Relaxed point defects in Ba3Ho2O6 (I4/mmm)

Each is one defect in a periodic cell, named by the atoms that it adds and removes. Nearby atoms may have rearranged, and its site needn't be the most stable one. Unless it was free, the lattice is the bulk crystal's, which may come from another functional.

La in place of one Ba atom (Ba14Ho10LaO30, charge +1), loosely relaxed in r2SCAN:
55
Lattice="8.7069 -4.3534 0 -4.3534 -8.7069 0 -2.1767 -2.1767 -10.7203" pbc="T T T"
La -6.53 -10.881 -10.718
O 2.176 -13.154 -9.152
O -2.185 -4.25 -9.176
O -4.451 -10.891 -9.143
O 4.441 -6.515 -9.128
O 0.06 -10.893 -8.936
O 4.359 -10.874 -8.88
O -2.181 -8.768 -8.887
O 2.198 -8.648 -8.907
O -0.059 -6.52 -8.884
O 2.167 -4.35 -8.861
Ho 0.025 -13.071 -8.588
Ho -4.375 -8.731 -8.626
Ho 4.383 -8.669 -8.583
Ho -0.041 -4.331 -8.584
Ho 0.011 -8.713 -8.529
Ba -2.183 -10.864 -6.814
Ba 2.19 -10.903 -6.802
Ba -2.19 -6.542 -6.805
Ba 2.181 -6.527 -6.834
Ba 6.542 -6.507 -6.749
O -4.448 -8.815 -6.54
O 4.48 -8.586 -6.483
O 4.472 -4.407 -6.489
O -0.159 -4.265 -6.487
O 0.033 -8.758 -6.44
O 2.159 -6.485 -4.282
O 2.314 -10.968 -4.231
O -2.287 -10.814 -4.235
O -2.286 -6.673 -4.238
O 6.604 -6.394 -4.183
Ba -4.365 -8.721 -3.977
Ba -0.001 -8.708 -3.891
Ba 4.371 -8.688 -3.91
Ba 4.371 -4.364 -3.912
Ba -0.011 -4.333 -3.914
Ho 2.169 -6.519 -2.191
Ho 2.217 -10.9 -2.134
Ho -2.2 -6.566 -2.14
Ho 6.55 -6.498 -2.098
Ho 2.157 -2.16 -2.135
O -2.177 -4.358 -1.865
O 0.011 -10.88 -1.841
O 2.239 -8.712 -1.839
O -0.016 -6.584 -1.806
O 4.359 -6.465 -1.818
O 2.12 -4.338 -1.795
O 4.365 -10.982 -1.566
O -2.272 -8.717 -1.575
O 6.634 -4.34 -1.562
O 0.002 -2.08 -1.588
Ba 0.005 -8.709 -0.001
Ba 4.359 -8.702 -0.004
Ba 0 -4.356 -0.002
Ba 4.348 -4.344 0.001

La in place of one Ba atom (Ba14Ho10LaO30, charge +1), relaxed in HSE06:
55
Lattice="8.7069 -4.3534 0 -4.3534 -8.7069 0 -2.1767 -2.1767 -10.7203" pbc="T T T"
O -2.184 -4.246 -9.175
O 2.175 -13.161 -9.149
O -4.457 -10.89 -9.142
O 4.448 -6.517 -9.126
O 0.052 -10.896 -8.94
O 4.356 -10.876 -8.876
O -2.183 -8.765 -8.887
O 2.2 -8.649 -8.907
O -0.057 -6.521 -8.882
O 2.166 -4.35 -8.859
Ho 0.024 -13.073 -8.581
Ho -4.376 -8.731 -8.611
Ho 4.384 -8.671 -8.578
Ho -0.041 -4.331 -8.575
Ho 0.012 -8.716 -8.528
Ba -2.183 -10.861 -6.809
Ba 2.183 -10.904 -6.797
Ba -2.191 -6.538 -6.802
Ba 2.177 -6.526 -6.832
Ba 6.54 -6.509 -6.747
O -4.448 -8.816 -6.534
O 4.469 -8.585 -6.486
O 4.465 -4.4 -6.49
O -0.159 -4.272 -6.486
O 0.039 -8.763 -6.446
O 2.153 -6.477 -4.279
O 2.316 -10.965 -4.23
O -2.279 -10.819 -4.233
O -2.278 -6.675 -4.234
O 6.604 -6.396 -4.187
Ba -4.363 -8.721 -3.975
Ba 0.004 -8.709 -3.897
Ba 4.369 -8.69 -3.913
Ba 4.371 -4.369 -3.918
Ba -0.004 -4.33 -3.918
Ho 2.17 -6.516 -2.195
Ho 2.217 -10.9 -2.141
Ho -2.203 -6.565 -2.144
Ho 6.553 -6.498 -2.11
Ho 2.157 -2.157 -2.141
O -2.175 -4.357 -1.867
O 0.011 -10.88 -1.846
O 2.236 -8.711 -1.842
O -0.018 -6.583 -1.809
O 4.361 -6.467 -1.821
O 2.126 -4.335 -1.791
O 4.363 -10.983 -1.564
O -2.276 -8.716 -1.577
O 6.64 -4.342 -1.563
O 0.003 -2.075 -1.59
La -4.352 -8.704 0
Ba -0.003 -8.709 -0.001
Ba 4.357 -8.704 -0.002
Ba 0 -4.352 -0.001
Ba 4.358 -4.345 0.001

La in place of one Ba atom (Ba14Ho10LaO30, atomic moments summing to 0.5 μB), relaxed in HSE06:
55
Lattice="8.7069 -4.3534 0 -4.3534 -8.7069 0 -2.1767 -2.1767 -10.7203" pbc="T T T"
Ba 2.132 -10.847 -10.717
Ba -2.127 -6.565 -10.717
Ba 2.142 -6.567 -10.713
O 2.154 -13.165 -9.158
O -4.453 -10.873 -9.156
O 4.454 -6.543 -9.146
O -2.161 -4.26 -9.14
O 4.359 -10.876 -8.859
O 2.171 -4.359 -8.871
O 0.052 -10.935 -8.843
O -2.211 -8.765 -8.78
O 2.232 -8.654 -8.849
O -0.061 -6.494 -8.768
Ho 0.011 -13.11 -8.567
Ho -4.404 -8.723 -8.603
Ho 0.016 -8.718 -8.593
Ho 4.404 -8.677 -8.56
Ho -0.02 -4.307 -8.557
Ba 2.128 -10.878 -6.803
Ba -2.157 -10.822 -6.811
Ba -2.167 -6.552 -6.827
Ba 2.156 -6.575 -6.816
Ba 6.553 -6.515 -6.718
O -4.499 -8.845 -6.534
O 4.481 -8.553 -6.467
O 4.459 -4.468 -6.474
O -0.128 -4.221 -6.468
O 0.089 -8.788 -6.446
O -2.316 -6.681 -4.255
O 2.122 -6.472 -4.267
O 2.323 -11.012 -4.242
O -2.292 -10.755 -4.241
O 6.656 -6.396 -4.18
Ba -4.37 -8.718 -4.003
Ba 0.03 -8.669 -3.896
Ba 4.34 -8.671 -3.896
Ba 0.051 -4.356 -3.905
Ba 4.346 -4.426 -3.9
Ho 2.205 -10.929 -2.155
Ho -2.226 -6.559 -2.162
Ho 2.167 -6.521 -2.119
Ho 6.583 -6.515 -2.108
Ho 2.17 -2.124 -2.15
O 0.011 -10.875 -1.856
O 2.242 -8.744 -1.936
O -0.052 -6.582 -1.885
O 4.393 -6.47 -1.918
O -2.175 -4.363 -1.855
O 2.126 -4.302 -1.883
O 4.343 -10.988 -1.556
O -2.273 -8.693 -1.57
O 6.632 -4.364 -1.563
O 0.026 -2.075 -1.552
La -4.349 -8.702 0.001
Ba 0.039 -8.67 -0.001
